Relaxed structures from a DFT study of gaseous SiF2(OtBu); name: (tert-butoxo)difluorosilicon

They can include metastable forms and fragments. An ion may have rearranged or come apart. Learned potentials proposed many of the starting structures.

The neutral form of SiF2(OtBu) (4 C, 2 F, 9 H, 1 O and 1 Si atoms, doublet), relaxed in ωB97X-D3(BJ):
17
pbc="F F F"
Si 1.323 2.035 0.603
F 1.797 2.226 -0.918
F 0.863 3.472 1.121
C -0.774 0.018 -1.309
C -0.208 -0.219 0.09
C 1.102 -1.007 0.031
C -1.225 -0.92 0.987
O 0.023 1.077 0.696
H -1.015 -0.941 -1.793
H -1.693 0.62 -1.249
H -0.046 0.553 -1.937
H 1.531 -1.118 1.039
H 1.838 -0.504 -0.617
H 0.925 -2.011 -0.382
H -0.814 -1.055 1.999
H -2.143 -0.319 1.062
H -1.483 -1.909 0.577

The cation of SiF2(OtBu) (4 C, 2 F, 9 H, 1 O and 1 Si atoms, charge +1, singlet), relaxed in ωB97X-D3(BJ):
17
pbc="F F F"
Si -1.321 0.681 -1.993
F -1.319 1.454 -3.321
F -2.657 -0.022 -1.689
C 1.71 0.462 0.501
C 0.298 -0.024 0.243
C -0.713 0.483 1.253
C 0.205 -1.515 -0.019
O -0.076 0.654 -1.103
H 1.741 1.556 0.597
H 2.063 0.021 1.445
H 2.39 0.148 -0.303
H -1.737 0.156 1.008
H -0.467 0.066 2.241
H -0.68 1.58 1.334
H -0.826 -1.824 -0.258
H 0.503 -2.055 0.892
H 0.886 -1.82 -0.828

The anion of SiF2(OtBu) (4 C, 2 F, 9 H, 1 O and 1 Si atoms, charge -1, singlet), relaxed in ωB97X-D3(BJ):
17
pbc="F F F"
Si -1.073 1.96 -1.521
F -2.466 1.81 -0.579
F -0.195 2.818 -0.351
C 1.554 0.208 0.119
C 0.111 -0.254 -0.139
C -0.751 0.006 1.107
C 0.101 -1.756 -0.461
O -0.392 0.403 -1.287
H 1.566 1.287 0.326
H 2.001 -0.332 0.973
H 2.169 0.021 -0.777
H -1.793 -0.29 0.916
H -0.363 -0.57 1.966
H -0.75 1.075 1.359
H -0.931 -2.088 -0.658
H 0.514 -2.352 0.372
H 0.699 -1.947 -1.367

The neutral form of SiF(OtBu) (4 C, 1 F, 9 H, 1 O and 1 Si atoms, singlet), relaxed in ωB97X-D3(BJ):
16
pbc="F F F"
Si -0.291 2.567 -1.17
F 1.058 2.065 -1.938
C 1.238 0.156 0.702
C -0.171 0.011 0.126
C -1.13 -0.562 1.167
C -0.169 -0.841 -1.144
O -0.678 1.328 -0.199
H 1.624 -0.827 1.013
H 1.222 0.816 1.583
H 1.925 0.578 -0.046
H -2.149 -0.623 0.755
H -1.155 0.081 2.059
H -0.812 -1.572 1.469
H -1.182 -0.887 -1.572
H 0.154 -1.868 -0.911
H 0.516 -0.423 -1.895

The cation of SiF(OtBu) (4 C, 1 F, 9 H, 1 O and 1 Si atoms, charge +1, doublet), relaxed in ωB97X-D3(BJ):
16
pbc="F F F"
Si -0.11 1.275 -2.347
F -0.823 2.461 -3.055
C 0.615 0.747 1.294
C -0.015 -0.058 0.172
C -1.306 -0.748 0.574
C 0.968 -0.984 -0.527
O -0.446 0.986 -0.858
H -0.101 1.469 1.71
H 1.514 1.28 0.952
H 0.913 0.056 2.097
H -1.767 -1.267 -0.279
H -1.079 -1.496 1.348
H -2.024 -0.027 0.991
H 1.862 -0.435 -0.866
H 1.308 -1.76 0.174
H 0.493 -1.498 -1.38

The anion of SiF(OtBu) (4 C, 1 F, 9 H, 1 O and 1 Si atoms, charge -1, doublet), relaxed in ωB97X-D3(BJ):
16
pbc="F F F"
Si -0.885 0.305 -2.643
F 0.718 0.512 -3.171
C 0.022 1.141 1.228
C -0.14 0.125 0.088
C -1.097 -0.996 0.521
C 1.229 -0.468 -0.274
O -0.7 0.83 -1.004
H -0.955 1.59 1.468
H 0.701 1.949 0.913
H 0.429 0.667 2.138
H -1.256 -1.685 -0.323
H -0.699 -1.561 1.382
H -2.074 -0.566 0.798
H 1.904 0.327 -0.626
H 1.683 -0.974 0.597
H 1.12 -1.195 -1.094
